Relaxed surfaces of InPbMgNaSe4 (Imma)

Miller indices refer to the conventional cell with roughly a = 8.2 Å, b = 8.3 Å, c = 11.5 Å. A slab's termination, or an adsorbate's site, needn't be the most stable one. Unless it was free, the lattice is the bulk crystal's, which may come from another functional.

A (110) slab (4 In, 4 Mg, 4 Na, 4 Pb and 16 Se atoms), relaxed in r2SCAN with the first 16 atoms held:
32
Lattice="8.1733 0 0 -0.1735 8.1715 0 0 0 23.8124" pbc="T T F"
Se 5.951 5.988 10.33
Na 4.048 0.037 10.446
Pb 8.135 0.037 10.446
Se 6.048 2.216 10.35
In 3.962 4.123 10.446
Mg 8.048 4.123 10.446
Se 1.875 6.03 10.542
Se 1.972 2.259 10.562
Se 3.807 4.139 13.27
Se 0.034 4.156 13.25
Mg 1.943 2.099 13.366
Pb 6.029 2.099 13.366
In 1.856 6.185 13.366
Na 5.943 6.185 13.366
Se 3.851 0.042 13.482
Se 0.078 0.059 13.462
Se 4.358 0.004 7.252
Na 1.965 2.078 7.541
Se 7.83 4.108 7.515
Se 7.815 8.165 7.481
Pb 1.922 6.237 7.557
In 6.049 2.061 7.703
Se 4.09 4.121 7.653
Mg 5.972 6.147 7.743
Mg 4.01 0.066 16.07
In 8.097 0.056 16.11
Se 1.851 6.313 16.159
Se 1.932 1.88 16.297
Se 5.988 1.951 16.332
Na 8.027 4.145 16.271
Pb 4.012 4.19 16.256
Se 5.903 6.493 16.56

A (100) slab (6 In, 6 Mg, 6 Na, 6 Pb and 24 Se atoms), relaxed in r2SCAN:
48
Lattice="8.2974 0 0 0 11.4355 0 0 0 27.1526" pbc="T T F"
Se 0.264 2.558 7.426
Pb 0 5.718 7.398
Se 8.033 8.878 7.426
In 0 0 7.893
Na 6.288 2.842 9.425
Se 1.958 5.571 9.407
Se 6.339 5.864 9.407
Na 2.009 8.594 9.425
Se 2.131 0.143 9.478
Se 6.166 11.293 9.478
Mg 1.746 2.831 9.65
Mg 6.551 8.605 9.65
Se 3.936 3.027 11.34
Se 4.361 8.409 11.34
In 0 5.718 11.362
Pb 0 0 11.526
In 4.149 5.718 11.507
Pb 4.149 0 11.588
Se 0.026 2.989 11.627
Se 8.272 8.446 11.627
Se 2.1 5.604 13.319
Se 6.197 5.831 13.319
Mg 1.997 2.859 13.576
Na 6.073 2.859 13.576
Na 2.224 8.577 13.576
Mg 6.3 8.577 13.576
Se 2.1 0.113 13.834
Se 6.197 11.322 13.834
Se 0.026 2.729 15.525
Se 8.272 8.707 15.525
In 4.149 0 15.645
Pb 0 5.718 15.626
Pb 4.149 5.718 15.565
In 0 0 15.79
Se 3.936 2.691 15.813
Se 4.361 8.745 15.813
Mg 1.746 2.887 17.502
Mg 6.551 8.548 17.502
Se 1.958 0.146 17.746
Na 6.288 2.876 17.727
Se 2.131 5.575 17.675
Se 6.166 5.86 17.675
Na 2.009 8.559 17.727
Se 6.339 11.289 17.746
In 0 5.718 19.26
Se 0.264 3.16 19.726
Se 8.033 8.276 19.726
Pb 0 0 19.755

A (010) slab (6 In, 6 Mg, 6 Na, 6 Pb and 24 Se atoms), relaxed in r2SCAN:
48
Lattice="8.2217 0 0 0 11.4355 0 0 0 27.5958" pbc="T T F"
Se 0 2.468 7.276
Pb 0 5.396 7.663
Se 0 8.862 7.741
In 0 0.02 8.047
Se 2.094 5.894 9.502
Se 6.128 5.894 9.502
Na 1.961 2.847 9.634
Na 6.261 2.847 9.634
Mg 1.765 8.603 9.807
Mg 6.457 8.603 9.807
Se 2.015 11.325 9.773
Se 6.207 11.325 9.773
Se 4.111 8.388 11.3
Pb 0 5.721 11.572
In 0 0.046 11.693
Pb 4.111 0.031 11.786
Se 4.111 3.024 11.814
In 4.111 5.725 11.774
Se 0 8.716 11.762
Se 0 2.763 11.894
Se 1.9 0.133 13.798
Se 6.322 0.133 13.798
Mg 2.045 2.915 13.798
Mg 6.177 2.915 13.798
Se 2.218 5.66 13.798
Se 6.004 5.66 13.798
Na 2.138 8.582 13.798
Na 6.084 8.582 13.798
Se 0 2.763 15.702
Pb 4.111 0.031 15.81
Se 4.111 3.024 15.782
In 4.111 5.725 15.821
Se 0 8.716 15.834
In 0 0.046 15.903
Pb 0 5.721 16.024
Se 4.111 8.388 16.296
Mg 1.765 8.603 17.788
Mg 6.457 8.603 17.788
Se 2.015 11.325 17.823
Se 6.207 11.325 17.823
Na 1.961 2.847 17.961
Na 6.261 2.847 17.961
Se 2.094 5.894 18.094
Se 6.128 5.894 18.094
In 0 0.02 19.549
Pb 0 5.396 19.933
Se 0 8.862 19.855
Se 0 2.468 20.32

A (001) slab (4 In, 4 Mg, 4 Na, 4 Pb and 16 Se atoms), relaxed in r2SCAN with the first 16 atoms held:
32
Lattice="8.2217 0 0 0 8.2974 0 0 0 23.6285" pbc="T T F"
Se 2.19 2.074 10.307
Se 6.031 2.074 10.307
Pb 0 0 10.404
In 4.111 0 10.404
Pb 0 4.149 10.404
In 4.111 4.149 10.404
Se 2.19 6.223 10.501
Se 6.031 6.223 10.501
Se 4.111 4.314 13.128
Se 4.111 8.132 13.128
Na 2.055 2.074 13.263
Na 6.166 2.074 13.263
Mg 2.055 6.223 13.263
Mg 6.166 6.223 13.263
Se 0 4.314 13.398
Se 0 8.132 13.398
Na 2.046 6.223 7.461
Na 6.176 6.223 7.461
Se 0 0.224 7.55
Se 0 3.925 7.55
Se 4.111 0.168 7.702
Mg 2.05 2.074 7.72
Mg 6.171 2.074 7.72
Se 4.111 3.98 7.702
In 0 0.075 15.937
In 0 4.074 15.937
Pb 4.111 0.002 16.005
Pb 4.111 4.147 16.005
Se 1.899 6.223 16.214
Se 6.323 6.223 16.214
Se 1.84 2.074 16.481
Se 6.382 2.074 16.481
